Relaxed structures: Ag(001) on NaTaO3(010) (orthorhombic perovskite structure)

The metal film is strained to fit the substrate, and the learned potential PET-MAD placed it. DFT then relaxed the substrate's upper half and the film's two nearest planes, with the rest of the film rigid.

The substrate's slab alone (32 Na, 96 O and 32 Ta atoms), relaxed in r2SCAN+rVV10:
160
Lattice="10.8696 0 0 0 11.0076 0 0 0 34.7254" pbc="T T F"
Na 3.951 3.98 5.5
Na 9.386 3.98 5.5
Na 3.951 9.484 5.5
Na 9.386 9.484 5.5
O 0.294 2.871 5.948
O 5.729 2.871 5.948
O 2.192 5.152 5.887
O 7.626 5.152 5.887
O 0.294 8.375 5.948
O 5.729 8.375 5.948
O 2.192 10.656 5.887
O 7.626 10.656 5.887
Na 3.817 1.205 6.636
Na 9.251 1.205 6.636
Na 3.817 6.709 6.636
Na 9.251 6.709 6.636
Ta 1.242 4.029 6.962
Ta 6.677 4.029 6.962
Ta 1.242 9.533 6.962
Ta 6.677 9.533 6.962
O 2.85 2.97 7.484
O 8.285 2.97 7.484
O 5.234 5.275 7.498
O 10.668 5.275 7.498
O 2.85 8.474 7.484
O 8.285 8.474 7.484
O 5.234 10.779 7.498
O 10.668 10.779 7.498
O 1.143 3.884 9.1
O 6.578 3.884 9.1
O 1.143 9.388 9.1
O 6.578 9.388 9.1
O 1.625 1.133 9.268
O 7.06 1.133 9.268
O 1.625 6.637 9.268
O 7.06 6.637 9.268
Ta 0.058 0.085 9.435
Ta 5.493 0.085 9.435
Ta 0.058 5.589 9.435
Ta 5.493 5.589 9.435
Ta 2.795 2.81 9.454
Ta 8.23 2.81 9.454
Ta 2.795 8.314 9.454
Ta 8.23 8.314 9.454
O 4.304 1.579 9.598
O 9.738 1.579 9.598
O 4.304 7.083 9.598
O 9.738 7.083 9.598
O 3.91 4.309 9.819
O 9.345 4.309 9.819
O 3.91 9.813 9.819
O 9.345 9.813 9.819
Na 2.743 0.162 11.366
Na 8.178 0.162 11.366
O 2.32 2.685 11.369
O 7.754 2.685 11.369
Na 5.417 2.945 11.358
Na 10.852 2.945 11.358
O 0.402 5.394 11.372
O 5.837 5.394 11.372
Na 2.743 5.666 11.366
Na 8.178 5.666 11.366
O 2.32 8.188 11.369
O 7.754 8.188 11.369
Na 5.417 8.448 11.358
Na 10.852 8.448 11.358
O 0.402 10.897 11.372
O 5.837 10.897 11.372
O 4.294 1.59 13.015
O 9.729 1.59 13.015
O 3.858 4.342 13.015
O 9.293 4.342 13.015
O 4.294 7.094 13.015
O 9.729 7.094 13.015
O 3.858 9.846 13.015
O 9.293 9.846 13.015
Ta 0 0 13.305
Ta 5.435 0 13.305
Ta 2.717 2.752 13.305
Ta 8.152 2.752 13.305
Ta 0 5.504 13.305
Ta 5.435 5.504 13.305
Ta 2.717 8.256 13.305
Ta 8.152 8.256 13.305
O 1.577 1.161 13.617
O 7.015 1.157 13.615
O 1.132 3.912 13.589
O 6.57 3.906 13.569
O 1.579 6.662 13.626
O 7.017 6.663 13.607
O 1.139 9.411 13.577
O 6.571 9.41 13.574
O 10.473 0.045 15.236
O 5.044 0.059 15.242
Na 0.019 2.564 15.226
Na 5.461 2.599 15.235
O 3.128 2.884 15.226
O 8.535 2.866 15.236
Na 2.738 5.306 15.243
O 5.069 5.566 15.246
O 10.426 5.59 15.23
Na 0.017 8.114 15.244
Na 5.47 8.087 15.236
O 3.118 8.387 15.237
Na 2.707 10.813 15.245
Na 8.101 5.315 15.257
O 8.538 8.367 15.25
Na 8.133 10.82 15.269
O 1.188 3.935 16.774
O 6.635 3.943 16.794
O 6.611 9.453 16.783
O 1.598 1.163 16.938
O 1.567 6.684 16.941
O 1.155 9.43 16.857
O 7.022 1.167 17.104
Ta 0.083 5.422 17.1
O 7.025 6.685 17.078
Ta 2.782 2.657 17.17
Ta 8.209 2.678 17.183
Ta 5.509 5.433 17.19
Ta 2.784 8.154 17.164
Ta 8.2 8.194 17.195
Ta 5.494 10.941 17.171
Ta 0.082 10.974 17.158
O 4.347 1.613 17.313
O 9.787 1.648 17.293
O 4.341 7.106 17.342
O 9.789 7.171 17.38
O 3.866 4.357 17.513
O 9.304 4.392 17.493
O 3.829 9.863 17.51
O 9.264 9.933 17.509
O 2.541 2.915 19.095
O 8.024 3.001 19.125
O 5.596 5.228 19.138
O 0.143 5.39 19.081
O 2.473 8.414 19.105
O 7.913 8.589 19.118
O 5.503 10.761 19.13
O 0.068 10.914 19.131
Na 0.358 7.583 19.203
Ta 9.432 4.291 19.635
Ta 9.267 9.948 19.642
Ta 4.053 4.065 19.686
Ta 3.911 9.681 19.655
Na 6.629 1.48 19.856
Na 6.59 7.013 19.977
Na 1.164 1.566 20.183
O 8.269 0.074 20.633
O 5.074 2.891 20.614
O 8.442 5.453 20.608
O 4.889 8.568 20.707
O 2.938 10.797 20.695
O 10.435 3.271 20.754
O 10.157 8.83 20.765
O 3.274 5.106 20.906
Na 6.753 4.174 21.101
Na 1.184 4.769 21.059
Na 1.247 9.56 21.243
Na 6.598 9.801 21.164

The substrate's slab alone (32 Na, 96 O and 32 Ta atoms), relaxed in r2SCAN+rVV10:
160
Lattice="10.8696 0 0 0 11.0076 0 0 0 34.7254" pbc="T T F"
Na 3.951 3.98 5.5
Na 9.386 3.98 5.5
Na 3.951 9.484 5.5
Na 9.386 9.484 5.5
O 0.294 2.871 5.948
O 5.729 2.871 5.948
O 2.192 5.152 5.887
O 7.626 5.152 5.887
O 0.294 8.375 5.948
O 5.729 8.375 5.948
O 2.192 10.656 5.887
O 7.626 10.656 5.887
Na 3.817 1.205 6.636
Na 9.251 1.205 6.636
Na 3.817 6.709 6.636
Na 9.251 6.709 6.636
Ta 1.242 4.029 6.962
Ta 6.677 4.029 6.962
Ta 1.242 9.533 6.962
Ta 6.677 9.533 6.962
O 2.85 2.97 7.484
O 8.285 2.97 7.484
O 5.234 5.275 7.498
O 10.668 5.275 7.498
O 2.85 8.474 7.484
O 8.285 8.474 7.484
O 5.234 10.779 7.498
O 10.668 10.779 7.498
O 1.143 3.884 9.1
O 6.578 3.884 9.1
O 1.143 9.388 9.1
O 6.578 9.388 9.1
O 1.625 1.133 9.268
O 7.06 1.133 9.268
O 1.625 6.637 9.268
O 7.06 6.637 9.268
Ta 0.058 0.085 9.435
Ta 5.493 0.085 9.435
Ta 0.058 5.589 9.435
Ta 5.493 5.589 9.435
Ta 2.795 2.81 9.454
Ta 8.23 2.81 9.454
Ta 2.795 8.314 9.454
Ta 8.23 8.314 9.454
O 4.304 1.579 9.598
O 9.738 1.579 9.598
O 4.304 7.083 9.598
O 9.738 7.083 9.598
O 3.91 4.309 9.819
O 9.345 4.309 9.819
O 3.91 9.813 9.819
O 9.345 9.813 9.819
Na 2.743 0.162 11.366
Na 8.178 0.162 11.366
O 2.32 2.685 11.369
O 7.754 2.685 11.369
Na 5.417 2.945 11.358
Na 10.852 2.945 11.358
O 0.402 5.394 11.372
O 5.837 5.394 11.372
Na 2.743 5.666 11.366
Na 8.178 5.666 11.366
O 2.32 8.188 11.369
O 7.754 8.188 11.369
Na 5.417 8.448 11.358
Na 10.852 8.448 11.358
O 0.402 10.897 11.372
O 5.837 10.897 11.372
O 4.294 1.59 13.015
O 9.729 1.59 13.015
O 3.858 4.342 13.015
O 9.293 4.342 13.015
O 4.294 7.094 13.015
O 9.729 7.094 13.015
O 3.858 9.846 13.015
O 9.293 9.846 13.015
Ta 0 0 13.305
Ta 5.435 0 13.305
Ta 2.717 2.752 13.305
Ta 8.152 2.752 13.305
Ta 0 5.504 13.305
Ta 5.435 5.504 13.305
Ta 2.717 8.256 13.305
Ta 8.152 8.256 13.305
O 1.58 1.159 13.619
O 7.015 1.159 13.619
O 1.136 3.907 13.576
O 6.571 3.907 13.576
O 1.58 6.663 13.619
O 7.015 6.663 13.619
O 1.136 9.411 13.576
O 6.571 9.411 13.576
O 5.035 0.06 15.239
O 10.47 0.06 15.239
Na 0.026 2.593 15.24
Na 5.461 2.593 15.24
O 3.117 2.874 15.237
O 8.552 2.874 15.237
O 5.035 5.564 15.239
O 10.47 5.564 15.239
Na 0.026 8.096 15.24
Na 5.461 8.096 15.24
O 3.117 8.377 15.237
O 8.552 8.377 15.237
Na 2.701 5.311 15.255
Na 8.136 5.311 15.255
Na 2.701 10.815 15.255
Na 8.136 10.815 15.255
O 1.189 3.948 16.793
O 6.624 3.948 16.793
O 1.189 9.452 16.793
O 6.624 9.452 16.793
O 1.583 1.176 17.009
O 7.018 1.176 17.009
O 1.583 6.679 17.009
O 7.018 6.679 17.009
Ta 2.775 2.669 17.174
Ta 8.209 2.669 17.174
Ta 0.076 5.447 17.156
Ta 5.511 5.447 17.156
Ta 2.775 8.173 17.174
Ta 8.209 8.173 17.174
Ta 0.076 10.951 17.156
Ta 5.511 10.951 17.156
O 4.341 1.622 17.334
O 9.776 1.622 17.334
O 4.341 7.126 17.334
O 9.776 7.126 17.334
O 3.856 4.377 17.511
O 9.291 4.377 17.511
O 3.856 9.88 17.511
O 9.291 9.88 17.511
O 2.517 2.98 19.11
O 7.951 2.98 19.11
O 0.124 5.295 19.126
O 5.559 5.295 19.126
O 2.517 8.484 19.11
O 7.951 8.484 19.11
O 0.124 10.799 19.126
O 5.559 10.799 19.126
Ta 3.952 4.235 19.648
Ta 9.387 4.235 19.648
Ta 3.952 9.739 19.648
Ta 9.387 9.739 19.648
Na 1.088 1.558 19.97
Na 6.523 1.558 19.97
Na 1.088 7.062 19.97
Na 6.523 7.062 19.97
O 4.904 3.116 20.726
O 10.339 3.116 20.726
O 3 5.391 20.659
O 8.434 5.391 20.659
O 4.904 8.62 20.726
O 10.339 8.62 20.726
O 3 10.895 20.659
O 8.434 10.895 20.659
Na 1.223 4.291 21.133
Na 6.658 4.291 21.133
Na 1.223 9.794 21.133
Na 6.658 9.794 21.133

The strained film alone (52 Ag atoms), relaxed in r2SCAN+rVV10:
52
Lattice="10.8696 0 0 0 11.0076 0 0 0 34.7254" pbc="T T F"
Ag 0.538 0.79 23.736
Ag 4.718 1.637 23.736
Ag 8.899 2.483 23.736
Ag 2.21 3.33 23.736
Ag 6.391 4.177 23.736
Ag 10.571 5.024 23.736
Ag 3.882 5.87 23.736
Ag 8.063 6.717 23.736
Ag 1.374 7.564 23.736
Ag 5.555 8.411 23.736
Ag 9.735 9.257 23.736
Ag 3.046 10.104 23.736
Ag 7.227 10.951 23.736
Ag 9.317 0.367 25.576
Ag 2.628 1.214 25.576
Ag 6.809 2.061 25.576
Ag 0.12 2.907 25.576
Ag 4.301 3.754 25.576
Ag 8.481 4.601 25.576
Ag 1.792 5.447 25.576
Ag 5.973 6.294 25.576
Ag 10.153 7.141 25.576
Ag 3.465 7.988 25.576
Ag 7.645 8.834 25.576
Ag 0.956 9.681 25.576
Ag 5.137 10.528 25.576
Ag 0.54 0.793 27.463
Ag 4.721 1.64 27.463
Ag 8.902 2.487 27.463
Ag 2.213 3.333 27.463
Ag 6.393 4.18 27.463
Ag 10.574 5.027 27.463
Ag 3.885 5.873 27.463
Ag 8.065 6.72 27.463
Ag 1.376 7.567 27.463
Ag 5.557 8.414 27.463
Ag 9.738 9.261 27.463
Ag 3.049 10.107 27.463
Ag 7.229 10.954 27.463
Ag 9.32 0.37 29.5
Ag 2.631 1.216 29.5
Ag 6.811 2.063 29.5
Ag 0.122 2.91 29.5
Ag 4.303 3.757 29.5
Ag 8.484 4.603 29.5
Ag 1.795 5.45 29.5
Ag 5.975 6.297 29.5
Ag 10.156 7.144 29.5
Ag 3.467 7.99 29.5
Ag 7.647 8.837 29.5
Ag 0.958 9.684 29.5
Ag 5.139 10.53 29.5
